Relaxed structures: Im-3m Na(110) on P63/mmc Pt2B(10-10)

5 cells of Na(110) on 2 of Pt2B(10-10), with [1-10] along [1-210]; the film is strained by −1.2% and −1.3% in the plane and +1.3% along its normal. The learned potential PET-MAD placed the film on the substrate, for up to three pairs of terminations. DFT then relaxed up to 6 Å on each side of the interface, with the rest of the substrate held and the rest of the film rigid, and the same atoms of each slab alone.

The interface (B20Na20Pt40), relaxed in r2SCAN+rVV10:
80
Lattice="-5.8465 0 0 -2.9233 -10.3259 0 0 0 35.84" pbc="T T F"
B -7.305 -7.769 6.744
B -4.382 -7.769 6.744
Pt -5.842 -9.162 7.075
Pt -2.919 -9.162 7.075
Pt -5.844 -6.377 7.077
Pt -2.921 -6.377 7.077
B -5.848 -2.61 7.151
B -2.925 -2.61 7.151
Pt -4.386 -3.992 7.583
Pt -1.462 -3.992 7.583
Pt -4.39 -1.22 7.575
Pt -1.467 -1.22 7.575
B -4.389 -2.585 9.35
B -1.466 -2.585 9.35
Pt -7.305 -9.172 9.508
Pt -4.382 -9.172 9.508
Pt -7.307 -6.321 9.508
Pt -4.384 -6.321 9.508
B -5.843 -7.748 10.178
B -2.92 -7.748 10.178
Pt -5.848 -3.944 10.239
Pt -2.925 -3.944 10.239
Pt -5.852 -1.219 10.236
Pt -2.928 -1.219 10.236
Pt -5.846 -9.131 11.941
Pt -2.923 -9.131 11.941
Pt -5.846 -6.358 11.941
Pt -2.923 -6.358 11.941
B -5.846 -2.581 11.941
B -2.923 -2.581 11.941
B -7.308 -7.744 12.785
B -4.385 -7.744 12.785
Pt -4.385 -3.968 12.785
Pt -1.462 -3.968 12.785
Pt -4.385 -1.195 12.785
Pt -1.462 -1.195 12.785
Pt -7.268 -6.35 14.447
Pt -7.345 -9.121 14.463
Pt -4.355 -9.12 14.468
Pt -4.421 -6.353 14.452
B -4.421 -2.576 14.513
B -1.421 -2.576 14.513
B -5.849 -7.736 15.217
B -2.921 -7.733 15.212
Pt -5.85 -4.004 15.246
Pt -5.838 -1.143 15.235
Pt -2.928 -3.951 15.326
Pt -2.913 -1.172 15.307
Pt -2.92 -6.376 16.83
Pt -5.854 -9.048 16.86
B -2.92 -2.552 17.081
B -7.31 -7.711 17.62
B -4.391 -7.699 17.629
Pt -2.939 -9.044 17.689
Pt -5.85 -6.355 17.676
Pt -4.413 -3.957 17.782
Pt -1.446 -3.955 17.784
Pt -4.386 -1.128 17.764
Pt -1.432 -1.127 17.768
B -5.843 -2.535 18.182
Na -5.831 -9.013 19.716
Na -2.919 -6.252 19.671
Na -2.919 -2.505 19.968
Na -5.834 -0.37 20.225
Na -5.846 -4.626 20.257
Na -2.896 -8.595 23.099
Na -5.816 -6.673 23.12
Na -2.899 -4.537 23.148
Na -2.896 -0.389 23.134
Na -5.821 -2.451 23.231
Na -5.801 -8.649 26.203
Na -2.877 -6.583 26.203
Na -5.801 -4.518 26.203
Na -2.877 -2.453 26.203
Na -5.801 -0.388 26.203
Na -2.877 -8.645 29.197
Na -5.8 -6.58 29.197
Na -2.877 -4.514 29.197
Na -5.8 -2.449 29.197
Na -2.877 -0.384 29.197

The strained slab of Im-3m Na(110) alone (Na20), relaxed in r2SCAN+rVV10:
20
Lattice="-5.8465 0 0 -2.9233 -10.3259 0 0 0 22.4" pbc="T T F"
Na -5.797 -8.573 6.709
Na -2.874 -6.508 6.709
Na -5.797 -4.442 6.709
Na -2.874 -2.377 6.709
Na -5.797 -0.312 6.709
Na -2.874 -8.573 9.705
Na -5.797 -6.508 9.705
Na -2.874 -4.442 9.705
Na -5.797 -2.377 9.705
Na -2.874 -0.312 9.705
Na -5.796 -8.578 12.698
Na -2.873 -6.513 12.698
Na -5.796 -4.448 12.698
Na -2.873 -2.383 12.698
Na -5.796 -0.317 12.698
Na -2.873 -8.574 15.691
Na -5.796 -6.509 15.691
Na -2.873 -4.444 15.691
Na -5.796 -2.378 15.691
Na -2.872 -0.313 15.691
